Relaxed structures from a DFT study of interstitial F at the metastable form of the coincidence interface of Al-terminated θ-CuAl2(001) with Ta-terminated WC-type TaN(0001)

They can include metastable forms and reference structures, such as a clean host or a free molecule. Learned potentials proposed many of the starting structures, and made any amorphous part.

A slab (Al62Cu31FN45Ta60), relaxed in r2SCAN with the first 48 atoms held:
199
Lattice="6.0007 6.0007 0 -12.0015 6.0007 0 0 0 35.87" pbc="T T F"
N 1.967 2.003 13.746
N -9.244 5.205 13.701
N -1.64 5.608 13.749
N 5.959 5.995 13.748
N -4.458 6.418 13.737
N -7.236 7.208 13.728
N -5.248 9.198 13.729
N -0.849 2.811 13.8
N -3.647 3.6 13.75
N 3.955 4.006 13.758
N -6.449 4.395 13.77
N 1.171 4.793 13.791
N 3.167 6.791 13.792
N 0.359 7.603 13.777
N -2.434 8.411 13.771
Ta -2.058 4.021 15.233
Ta -4.83 4.807 15.187
Ta -7.667 5.622 15.172
Ta -0.032 5.969 15.22
Ta -10.415 6.375 15.155
Ta -2.847 6.792 15.186
Ta 1.994 7.993 15.224
Ta -8.406 8.381 15.191
Ta -3.663 9.628 15.174
Ta -6.42 10.367 15.196
Ta -1.217 1.165 15.271
Ta 0.796 3.179 15.269
Ta 2.786 5.175 15.32
Ta -5.641 7.603 15.251
Ta -0.816 8.777 15.311
Cu -6.507 4.689 17.241
Cu -2.725 8.471 17.238
Cu -9.609 7.434 17.337
Cu -5.468 11.582 17.341
Cu -2.266 2.542 17.418
Cu -0.575 4.23 17.422
Al -4.4 3.554 17.631
Al -8.997 4.958 17.6
Al -4.42 6.395 17.588
Al -1.588 6.365 17.612
Al 1.157 6.792 17.597
Al -7.696 9.639 17.56
Al -7.13 7.01 17.697
Al -5.054 9.099 17.7
Al 0.059 1.906 17.804
Al 1.781 4.058 17.799
Al 3.898 6.176 17.794
Al -0.806 8.773 18.719
Ta -1.244 1.205 6.514
Ta 0.756 3.206 6.514
Ta -2.042 4.003 6.514
Ta -4.841 4.802 6.507
Ta 2.757 5.206 6.515
Ta -7.642 5.603 6.5
Ta -0.041 6.003 6.515
Ta -10.445 6.406 6.503
Ta -2.84 6.802 6.507
Ta -5.642 7.604 6.5
Ta 1.959 8.003 6.515
Ta -8.445 8.406 6.504
Ta -0.84 8.802 6.508
Ta -3.642 9.604 6.5
Ta -6.445 10.406 6.504
N 1.955 2.007 7.98
N -0.843 2.805 7.99
N -3.642 3.602 7.987
N 3.955 4.007 7.981
N -6.442 4.402 7.979
N 1.157 4.805 7.991
N -9.245 5.205 7.973
N -1.641 5.603 7.987
N 5.955 6.007 7.98
N -4.442 6.403 7.978
N 3.157 6.805 7.991
N -7.245 7.206 7.974
N 0.358 7.604 7.989
N -2.441 8.404 7.979
N -5.245 9.206 7.974
Ta -1.239 1.199 9.416
Ta 0.762 3.2 9.416
Ta -2.037 3.998 9.415
Ta -4.837 4.797 9.406
Ta 2.762 5.2 9.418
Ta -7.637 5.598 9.396
Ta -0.036 5.998 9.416
Ta -10.44 6.4 9.399
Ta -2.836 6.798 9.406
Ta -5.637 7.599 9.397
Ta 1.964 7.998 9.416
Ta -8.439 8.401 9.402
Ta -0.836 8.798 9.41
Ta -3.637 9.599 9.396
Ta -6.439 10.401 9.402
N -9.241 5.201 10.846
N 1.957 2.007 10.859
N -0.841 2.802 10.879
N -3.64 3.599 10.87
N 3.957 4.005 10.863
N -6.441 4.398 10.861
N 1.161 4.802 10.88
N -1.638 5.602 10.87
N 5.955 6.005 10.86
N -4.441 6.402 10.858
N 3.16 6.801 10.881
N -7.241 7.203 10.851
N 0.36 7.602 10.876
N -2.436 8.402 10.862
N -5.242 9.202 10.851
Ta -1.239 1.2 12.337
Ta 0.761 3.2 12.337
Ta -2.038 3.999 12.325
Ta -4.84 4.798 12.311
Ta 2.763 5.199 12.34
Ta -7.637 5.597 12.295
Ta -0.034 6 12.329
Ta -10.441 6.402 12.293
Ta -2.837 6.801 12.311
Ta -5.639 7.6 12.303
Ta 1.962 7.996 12.33
Ta -8.439 8.402 12.305
Ta -0.837 8.799 12.333
Ta -3.636 9.598 12.295
Ta -6.441 10.4 12.306
Cu -3.45 1.916 19.348
Cu 0.033 5.41 19.338
Cu -8.811 8.346 19.32
Cu -6.385 10.78 19.317
Cu -5.919 5.181 19.435
Cu -3.23 7.892 19.443
Al -1.912 3.866 19.836
Al -10.272 6.232 19.884
Al -1.157 1.054 20.387
Al 0.886 3.12 20.383
Al -8.312 4.283 20.582
Al -7.077 7.106 20.628
Al -5.158 9.059 20.633
Al 3.761 4.209 20.738
Al -3.865 5.818 20.72
Al 1.905 6.042 20.723
Al -1.133 7.14 20.746
Al -5.19 3.09 20.756
Cu -9.169 8.023 21.646
Cu -3.128 2.149 21.707
Cu -0.196 5.091 21.699
Cu -6.082 11.119 21.683
Cu -6.157 5.116 21.805
Cu -3.163 8.122 21.797
Al 0.825 1.118 22.799
Al -1.077 3.05 22.779
Al 1.847 4.105 22.864
Al 3.89 6.098 22.902
Al -8.206 6.038 22.997
Al -2.212 6.063 23.04
Al -5.212 7.147 22.962
Al 0.783 7.162 22.997
Al -7.102 9.074 22.957
Al -1.13 9.097 22.993
Al -4.126 10.175 23.011
Al -4.106 4.172 23.061
Cu -3.096 2.102 24.107
Cu -0.182 5.088 24.141
Cu -9.191 8.087 24.062
Cu -6.156 5.107 24.231
Cu -3.192 8.121 24.161
Cu -6.151 11.123 24.191
Al 1.067 3.323 25.331
Al 3.823 4.089 25.313
Al -2.24 4.183 25.323
Al -10.113 6.031 25.336
Al 1.859 6.079 25.301
Al -7.11 7.168 25.31
Al -5.205 3.062 25.372
Al -8.202 4.161 25.375
Al -4.133 6.086 25.384
Al -1.123 7.158 25.361
Al -5.228 9.091 25.384
Al -1.396 0.811 25.498
F -0.18 2.094 25.569
Cu -3.155 2.122 26.538
Cu -3.174 8.132 26.532
Cu -9.157 8.073 26.556
Cu -6.133 5.108 26.713
Cu -0.174 5.128 26.657
Cu -6.228 11.111 26.865
Al -8.167 6.057 27.604
Al 0.704 7.261 27.616
Al -7.035 8.869 27.553
Al 3.205 5.545 27.725
Al -2.22 6.18 27.73
Al -4.173 4.103 27.762
Al -5.104 7.089 27.83
Al -1.2 9.125 27.772
Al -4.128 10.075 27.801
Al -1.501 3.57 27.991
Al 1.411 3.618 27.954
Al -10.706 6.781 27.965
Cu -1.091 1.177 28.199
Al -3.236 1.922 29.163
Al -3.13 8.123 29.301

A slab (Al62Cu31N45Ta60), relaxed in r2SCAN with the first 48 atoms held:
198
Lattice="6.0007 6.0007 0 -12.0015 6.0007 0 0 0 35.87" pbc="T T F"
N 1.967 2.003 13.746
N -9.244 5.205 13.701
N -1.64 5.608 13.749
N 5.959 5.995 13.748
N -4.458 6.418 13.737
N -7.236 7.208 13.728
N -5.248 9.198 13.729
N -0.849 2.811 13.8
N -3.647 3.6 13.75
N 3.955 4.006 13.758
N -6.449 4.395 13.77
N 1.171 4.793 13.791
N 3.167 6.791 13.792
N 0.359 7.603 13.777
N -2.434 8.411 13.771
Ta -2.058 4.021 15.233
Ta -4.83 4.807 15.187
Ta -7.667 5.622 15.172
Ta -0.032 5.969 15.22
Ta -10.415 6.375 15.155
Ta -2.847 6.792 15.186
Ta 1.994 7.993 15.224
Ta -8.406 8.381 15.191
Ta -3.663 9.628 15.174
Ta -6.42 10.367 15.196
Ta -1.217 1.165 15.271
Ta 0.796 3.179 15.269
Ta 2.786 5.175 15.32
Ta -5.641 7.603 15.251
Ta -0.816 8.777 15.311
Cu -6.507 4.689 17.241
Cu -2.725 8.471 17.238
Cu -9.609 7.434 17.337
Cu -5.468 11.582 17.341
Cu -2.266 2.542 17.418
Cu -0.575 4.23 17.422
Al -4.4 3.554 17.631
Al -8.997 4.958 17.6
Al -4.42 6.395 17.588
Al -1.588 6.365 17.612
Al 1.157 6.792 17.597
Al -7.696 9.639 17.56
Al -7.13 7.01 17.697
Al -5.054 9.099 17.7
Al 0.059 1.906 17.804
Al 1.781 4.058 17.799
Al 3.898 6.176 17.794
Al -0.806 8.773 18.719
Ta -1.244 1.205 6.514
Ta 0.756 3.206 6.514
Ta -2.042 4.003 6.514
Ta -4.841 4.802 6.507
Ta 2.757 5.206 6.515
Ta -7.642 5.603 6.5
Ta -0.041 6.003 6.515
Ta -10.445 6.406 6.503
Ta -2.84 6.802 6.507
Ta -5.642 7.604 6.5
Ta 1.959 8.003 6.515
Ta -8.445 8.406 6.504
Ta -0.84 8.802 6.508
Ta -3.642 9.604 6.5
Ta -6.445 10.406 6.504
N 1.955 2.007 7.98
N -0.843 2.804 7.99
N -3.642 3.603 7.987
N 3.955 4.007 7.981
N -6.442 4.402 7.979
N 1.157 4.805 7.991
N -9.245 5.205 7.973
N -1.641 5.603 7.987
N 5.955 6.007 7.98
N -4.442 6.403 7.978
N 3.157 6.805 7.991
N -7.245 7.206 7.974
N 0.358 7.604 7.989
N -2.441 8.404 7.979
N -5.245 9.206 7.974
Ta -1.239 1.199 9.416
Ta 0.762 3.2 9.416
Ta -2.037 3.998 9.415
Ta -4.837 4.797 9.406
Ta 2.762 5.2 9.418
Ta -7.637 5.598 9.396
Ta -0.036 5.998 9.416
Ta -10.44 6.4 9.399
Ta -2.836 6.798 9.406
Ta -5.638 7.599 9.397
Ta 1.964 7.998 9.416
Ta -8.439 8.401 9.402
Ta -0.836 8.798 9.41
Ta -3.637 9.599 9.396
Ta -6.439 10.401 9.402
N -9.241 5.202 10.847
N 1.957 2.007 10.86
N -0.841 2.802 10.879
N -3.64 3.599 10.87
N 3.957 4.005 10.863
N -6.441 4.398 10.861
N 1.161 4.802 10.88
N -1.638 5.602 10.87
N 5.955 6.005 10.86
N -4.441 6.402 10.858
N 3.16 6.801 10.881
N -7.241 7.203 10.851
N 0.36 7.602 10.876
N -2.437 8.402 10.862
N -5.242 9.202 10.851
Ta -1.239 1.201 12.338
Ta 0.761 3.2 12.337
Ta -2.038 3.999 12.325
Ta -4.84 4.798 12.311
Ta 2.763 5.199 12.34
Ta -7.637 5.597 12.295
Ta -0.035 6 12.329
Ta -10.441 6.402 12.293
Ta -2.837 6.801 12.311
Ta -5.639 7.6 12.303
Ta 1.962 7.997 12.33
Ta -8.439 8.402 12.305
Ta -0.837 8.799 12.333
Ta -3.636 9.598 12.295
Ta -6.441 10.401 12.306
Cu 0.047 5.401 19.346
Cu -8.819 8.35 19.327
Cu -6.389 10.783 19.322
Cu -3.447 1.91 19.35
Cu -5.907 5.183 19.433
Cu -3.23 7.886 19.44
Al -1.91 3.87 19.817
Al -10.274 6.234 19.874
Al -1.155 1.057 20.379
Al 0.884 3.118 20.388
Al -8.31 4.291 20.58
Al -7.081 7.108 20.628
Al -5.156 9.065 20.637
Al 3.762 4.208 20.749
Al -3.841 5.803 20.716
Al 1.908 6.047 20.741
Al -1.125 7.128 20.744
Al -5.18 3.083 20.754
Cu -3.087 2.163 21.704
Cu -0.194 5.061 21.708
Cu -9.191 8.021 21.656
Cu -6.067 11.151 21.684
Cu -6.145 5.117 21.796
Cu -3.153 8.123 21.788
Al 0.816 1.135 22.903
Al -1.06 3.047 22.907
Al 1.874 4.133 22.912
Al 3.877 6.085 22.928
Al -7.078 9.076 22.944
Al -8.193 6.04 22.992
Al -2.202 6.063 23.042
Al -5.193 7.141 22.953
Al 0.787 7.169 22.993
Al -1.12 9.1 22.982
Al -4.108 10.182 22.999
Al -4.093 4.178 23.052
Cu -9.145 8.108 24.05
Cu -3.11 2.097 24.09
Cu -0.158 5.107 24.14
Cu -3.179 8.127 24.15
Cu -6.142 5.109 24.223
Cu -6.146 11.119 24.169
Al 0.821 3.067 25.248
Al -1.065 1.141 25.331
Al -2.195 4.149 25.303
Al 3.801 4.137 25.261
Al 1.898 6.049 25.265
Al -10.127 6.068 25.304
Al -7.085 7.181 25.291
Al -1.102 7.173 25.348
Al -5.174 3.057 25.354
Al -8.2 4.179 25.361
Al -4.103 6.073 25.373
Al -5.215 9.102 25.363
Cu -3.083 2.079 26.495
Cu -9.154 8.095 26.498
Cu -3.163 8.14 26.513
Cu -0.162 5.132 26.615
Cu -6.114 5.111 26.704
Cu -6.223 11.147 26.757
Al -7.046 8.924 27.513
Al 3.234 5.516 27.632
Al -8.162 6.084 27.577
Al 0.74 7.251 27.587
Al -4.137 4.081 27.726
Al -2.218 6.176 27.704
Al -1.18 9.117 27.746
Al 1.399 3.611 27.837
Al -5.12 7.125 27.795
Al -4.112 10.115 27.754
Cu -1.083 1.211 27.947
Al -1.46 3.57 27.945
Al -10.721 6.831 27.887
Al -3.181 1.885 29.113
Al -3.134 8.138 29.27

A slab (Al62Cu31FN45Ta60), relaxed in r2SCAN with the first 48 atoms held:
199
Lattice="6.0007 6.0007 0 -12.0015 6.0007 0 0 0 35.87" pbc="T T F"
N 1.967 2.003 13.746
N -9.244 5.205 13.701
N -1.64 5.608 13.749
N 5.959 5.995 13.748
N -4.458 6.418 13.737
N -7.236 7.208 13.728
N -5.248 9.198 13.729
N -0.849 2.811 13.8
N -3.647 3.6 13.75
N 3.955 4.006 13.758
N -6.449 4.395 13.77
N 1.171 4.793 13.791
N 3.167 6.791 13.792
N 0.359 7.603 13.777
N -2.434 8.411 13.771
Ta -2.058 4.021 15.233
Ta -4.83 4.807 15.187
Ta -7.667 5.622 15.172
Ta -0.032 5.969 15.22
Ta -10.415 6.375 15.155
Ta -2.847 6.792 15.186
Ta 1.994 7.993 15.224
Ta -8.406 8.381 15.191
Ta -3.663 9.628 15.174
Ta -6.42 10.367 15.196
Ta -1.217 1.165 15.271
Ta 0.796 3.179 15.269
Ta 2.786 5.175 15.32
Ta -5.641 7.603 15.251
Ta -0.816 8.777 15.311
Cu -6.507 4.689 17.241
Cu -2.725 8.471 17.238
Cu -9.609 7.434 17.337
Cu -5.468 11.582 17.341
Cu -2.266 2.542 17.418
Cu -0.575 4.23 17.422
Al -4.4 3.554 17.631
Al -8.997 4.958 17.6
Al -4.42 6.395 17.588
Al -1.588 6.365 17.612
Al 1.157 6.792 17.597
Al -7.696 9.639 17.56
Al -7.13 7.01 17.697
Al -5.054 9.099 17.7
Al 0.059 1.906 17.804
Al 1.781 4.058 17.799
Al 3.898 6.176 17.794
Al -0.806 8.773 18.719
Ta -1.244 1.205 6.514
Ta 0.756 3.206 6.514
Ta -2.041 4.003 6.514
Ta -4.841 4.802 6.507
Ta 2.757 5.206 6.514
Ta -7.642 5.603 6.5
Ta -0.041 6.003 6.515
Ta -10.445 6.406 6.503
Ta -2.84 6.802 6.507
Ta -5.642 7.604 6.5
Ta 1.959 8.003 6.515
Ta -8.445 8.406 6.504
Ta -0.84 8.802 6.508
Ta -3.642 9.604 6.5
Ta -6.445 10.406 6.504
N 1.955 2.007 7.98
N -0.843 2.805 7.99
N -3.642 3.603 7.987
N 3.955 4.007 7.981
N -6.442 4.402 7.979
N 1.157 4.805 7.99
N -9.245 5.205 7.973
N -1.641 5.603 7.987
N 5.955 6.007 7.98
N -4.442 6.403 7.978
N 3.157 6.805 7.991
N -7.245 7.206 7.974
N 0.359 7.604 7.988
N -2.441 8.404 7.979
N -5.245 9.206 7.974
Ta -1.239 1.199 9.416
Ta 0.762 3.2 9.416
Ta -2.037 3.998 9.415
Ta -4.837 4.797 9.406
Ta 2.762 5.2 9.417
Ta -7.637 5.598 9.396
Ta -0.036 5.998 9.416
Ta -10.44 6.4 9.399
Ta -2.836 6.798 9.406
Ta -5.637 7.599 9.397
Ta 1.964 7.998 9.416
Ta -8.439 8.401 9.401
Ta -0.836 8.798 9.41
Ta -3.637 9.599 9.396
Ta -6.439 10.401 9.402
N -9.241 5.202 10.846
N 1.957 2.007 10.859
N -0.841 2.802 10.879
N -3.64 3.599 10.87
N 3.957 4.005 10.863
N -6.441 4.398 10.861
N 1.161 4.802 10.88
N -1.638 5.602 10.87
N 5.956 6.005 10.86
N -4.441 6.402 10.858
N 3.16 6.801 10.881
N -7.241 7.203 10.851
N 0.36 7.602 10.875
N -2.436 8.402 10.862
N -5.242 9.202 10.851
Ta -1.239 1.201 12.338
Ta 0.761 3.2 12.336
Ta -2.037 3.999 12.325
Ta -4.84 4.798 12.311
Ta 2.763 5.2 12.34
Ta -7.637 5.597 12.295
Ta -0.035 6 12.329
Ta -10.441 6.402 12.293
Ta -2.836 6.801 12.311
Ta -5.639 7.6 12.303
Ta 1.962 7.997 12.33
Ta -8.439 8.402 12.305
Ta -0.837 8.799 12.333
Ta -3.636 9.598 12.295
Ta -6.441 10.401 12.306
Cu -3.446 1.913 19.342
Cu -8.822 8.331 19.338
Cu -6.389 10.771 19.306
Cu 0.042 5.393 19.352
Cu -3.209 7.871 19.432
Cu -5.945 5.184 19.453
Al -1.926 3.881 19.848
Al -10.268 6.222 19.893
Al -1.152 1.071 20.356
Al 0.893 3.111 20.387
Al -8.294 4.281 20.604
Al -5.133 9.057 20.615
Al 3.753 4.213 20.721
Al -3.868 5.824 20.715
Al 1.908 6.051 20.734
Al -7.068 7.119 20.655
Al -1.115 7.127 20.746
Al -5.168 3.088 20.757
Cu -6.062 11.162 21.636
Cu -3.078 2.156 21.694
Cu -0.18 5.054 21.715
Cu -9.171 8.043 21.69
Cu -6.133 5.11 21.84
Cu -3.143 8.102 21.791
Al 0.82 1.161 22.873
Al -1.077 3.048 22.908
Al 1.882 4.119 22.938
Al 3.858 6.088 22.91
Al -7.069 9.039 22.895
Al -4.057 10.191 22.919
Al -4.075 4.176 23.042
Al -2.198 6.045 23.02
Al -8.165 6.057 23.026
Al -5.166 7.118 22.971
Al 0.792 7.17 22.978
Al -1.127 9.099 22.992
Cu -6.127 11.122 24.048
Cu -3.12 2.1 24.112
Cu -9.124 8.102 24.113
Cu -0.147 5.108 24.15
Cu -3.154 8.108 24.192
Cu -6.145 5.126 24.294
Al -5.247 9.043 25.116
Al 3.827 4.144 25.192
Al -10.069 6.06 25.203
Al 1.892 6.053 25.22
Al -1.07 1.138 25.266
Al -5.174 3.042 25.264
Al 0.795 3.046 25.276
Al -2.16 4.155 25.256
Al -1.113 7.16 25.286
Al -8.193 4.143 25.389
Al -4.089 6.058 25.412
Al -7.145 7.117 25.477
Cu -6.104 10.992 26.504
Cu -3.217 1.997 26.623
Cu -9.135 8.138 26.595
Cu -3.315 8.142 26.599
Cu -0.062 5.144 26.737
Cu -6.143 5.044 26.773
Al -1.141 2.979 27.527
Al -3.822 4.133 27.466
Al 0.343 7.671 27.51
Al 0.9 0.966 27.582
Al -3.915 10.481 27.551
Al -2.128 6.229 27.689
Cu 4.469 6.536 27.698
Al -5.86 8.668 27.675
Al 4.01 4.068 27.918
Al 1.389 3.513 27.962
Al 2.167 5.973 27.991
Al -8.026 6.3 28.003
Al -1.519 9.387 28.027
Al -4.743 6.395 28.244
Al -3.57 8.401 29.295
F -7.79 6.726 29.61

A slab (Al62Cu31FN45Ta60), relaxed in r2SCAN with the first 48 atoms held:
199
Lattice="6.0007 6.0007 0 -12.0015 6.0007 0 0 0 35.87" pbc="T T F"
N 1.967 2.003 13.746
N -9.244 5.205 13.701
N -1.64 5.608 13.749
N 5.959 5.995 13.748
N -4.458 6.418 13.737
N -7.236 7.208 13.728
N -5.248 9.198 13.729
N -0.849 2.811 13.8
N -3.647 3.6 13.75
N 3.955 4.006 13.758
N -6.449 4.395 13.77
N 1.171 4.793 13.791
N 3.167 6.791 13.792
N 0.359 7.603 13.777
N -2.434 8.411 13.771
Ta -2.058 4.021 15.233
Ta -4.83 4.807 15.187
Ta -7.667 5.622 15.172
Ta -0.032 5.969 15.22
Ta -10.415 6.375 15.155
Ta -2.847 6.792 15.186
Ta 1.994 7.993 15.224
Ta -8.406 8.381 15.191
Ta -3.663 9.628 15.174
Ta -6.42 10.367 15.196
Ta -1.217 1.165 15.271
Ta 0.796 3.179 15.269
Ta 2.786 5.175 15.32
Ta -5.641 7.603 15.251
Ta -0.816 8.777 15.311
Cu -6.507 4.689 17.241
Cu -2.725 8.471 17.238
Cu -9.609 7.434 17.337
Cu -5.468 11.582 17.341
Cu -2.266 2.542 17.418
Cu -0.575 4.23 17.422
Al -4.4 3.554 17.631
Al -8.997 4.958 17.6
Al -4.42 6.395 17.588
Al -1.588 6.365 17.612
Al 1.157 6.792 17.597
Al -7.696 9.639 17.56
Al -7.13 7.01 17.697
Al -5.054 9.099 17.7
Al 0.059 1.906 17.804
Al 1.781 4.058 17.799
Al 3.898 6.176 17.794
Al -0.806 8.773 18.719
F -7.259 7.218 5.117
Ta -1.248 1.209 6.513
Ta 0.758 3.205 6.517
Ta -2.039 4.005 6.514
Ta -4.823 4.784 6.513
Ta 2.756 5.204 6.518
Ta -7.647 5.562 6.497
Ta -0.042 6.004 6.51
Ta -10.466 6.399 6.511
Ta -2.842 6.804 6.512
Ta -5.601 7.609 6.497
Ta 1.956 8.001 6.515
Ta -8.469 8.431 6.5
Ta -0.842 8.803 6.514
Ta -3.639 9.602 6.508
Ta -6.438 10.427 6.512
N -7.245 7.206 7.942
N 1.954 2.014 7.975
N -0.846 2.805 7.99
N -3.644 3.605 7.987
N 3.948 4.008 7.976
N -6.447 4.398 7.975
N 1.156 4.806 7.992
N -9.239 5.199 7.968
N -1.64 5.602 7.988
N 5.957 6.005 7.982
N -4.438 6.408 7.974
N 3.156 6.808 7.991
N 0.359 7.602 7.989
N -2.439 8.401 7.984
N -5.239 9.201 7.969
Ta -1.239 1.199 9.417
Ta 0.761 3.201 9.418
Ta -2.037 3.998 9.415
Ta -4.839 4.799 9.405
Ta 2.761 5.2 9.419
Ta -7.637 5.599 9.392
Ta -0.036 5.998 9.416
Ta -10.436 6.4 9.4
Ta -2.835 6.798 9.409
Ta -5.638 7.598 9.393
Ta 1.963 7.999 9.417
Ta -8.44 8.401 9.398
Ta -0.836 8.797 9.413
Ta -3.635 9.596 9.401
Ta -6.439 10.397 9.402
N -9.239 5.202 10.845
N -7.241 7.203 10.846
N 1.959 2.006 10.858
N -0.841 2.802 10.879
N -3.641 3.6 10.87
N 3.957 4.004 10.862
N -6.441 4.399 10.861
N 1.161 4.802 10.881
N -1.638 5.601 10.871
N 5.957 6.004 10.857
N -4.442 6.403 10.858
N 3.161 6.802 10.88
N 0.36 7.602 10.876
N -2.436 8.402 10.864
N -5.242 9.2 10.85
Ta -1.239 1.2 12.338
Ta 0.761 3.2 12.337
Ta -2.038 3.999 12.326
Ta -4.84 4.798 12.311
Ta 2.763 5.199 12.34
Ta -7.637 5.597 12.294
Ta -0.035 6 12.33
Ta -10.441 6.402 12.294
Ta -2.837 6.801 12.312
Ta -5.639 7.6 12.302
Ta 1.962 7.997 12.33
Ta -8.439 8.402 12.304
Ta -0.837 8.799 12.334
Ta -3.636 9.598 12.296
Ta -6.44 10.4 12.306
Cu -3.439 1.899 19.334
Cu -8.816 8.332 19.333
Cu -6.383 10.773 19.312
Cu -5.933 5.182 19.445
Cu 0.031 5.396 19.354
Cu -3.202 7.892 19.445
Al -1.931 3.876 19.854
Al -10.262 6.222 19.894
Al -1.142 1.063 20.355
Al 0.889 3.112 20.382
Al -8.296 4.272 20.607
Al -5.139 9.047 20.623
Al -5.154 3.084 20.741
Al 3.764 4.204 20.726
Al -3.869 5.839 20.712
Al 1.914 6.039 20.726
Al -7.062 7.111 20.651
Al -1.113 7.136 20.757
Cu -3.067 2.145 21.678
Cu -0.174 5.059 21.72
Cu -9.174 8.037 21.674
Cu -6.056 11.154 21.651
Cu -6.13 5.098 21.825
Cu -3.145 8.104 21.817
Al 0.829 1.158 22.882
Al -1.068 3.047 22.893
Al 1.884 4.122 22.932
Al 3.867 6.081 22.91
Al -7.06 9.033 22.899
Al -4.054 10.191 22.936
Al -4.057 4.17 23.006
Al -8.172 6.046 22.999
Al -2.193 6.051 23.03
Al -5.166 7.1 22.987
Al 0.8 7.156 22.968
Al -1.128 9.091 23.009
Cu -3.104 2.086 24.088
Cu -9.135 8.104 24.094
Cu -6.116 11.127 24.067
Cu -0.143 5.108 24.158
Cu -3.157 8.103 24.23
Cu -6.141 5.093 24.279
Al -5.24 9.078 25.147
Al -5.145 3.001 25.19
Al 3.834 4.135 25.188
Al -2.162 4.153 25.23
Al 1.899 6.045 25.236
Al -10.052 6.067 25.245
Al -1.061 1.144 25.271
Al 0.807 3.049 25.267
Al -7.125 7.136 25.305
Al -1.129 7.143 25.322
Al -8.218 4.121 25.441
Al -4.108 6.03 25.419
Cu -6.135 11.014 26.528
Cu -3.196 2.017 26.589
Cu -3.428 8.117 26.636
Cu -9.084 8.166 26.621
Cu -0.089 5.196 26.747
Cu -6.117 4.799 26.78
Al -1.126 3.007 27.512
Al -3.733 4.161 27.456
Al 0.339 7.828 27.502
Al 0.903 0.999 27.587
Al -8.121 6.072 27.592
Al -6.127 8.525 27.595
Cu 4.456 6.59 27.724
Al -4.114 10.37 27.718
Al -2.149 6.326 27.789
Al 1.386 3.575 27.929
Al 3.959 4.19 27.941
Al 2.109 6.076 28.016
Al -1.685 9.317 28.118
Al -4.868 6.333 28.216
Al -3.758 8.314 29.364
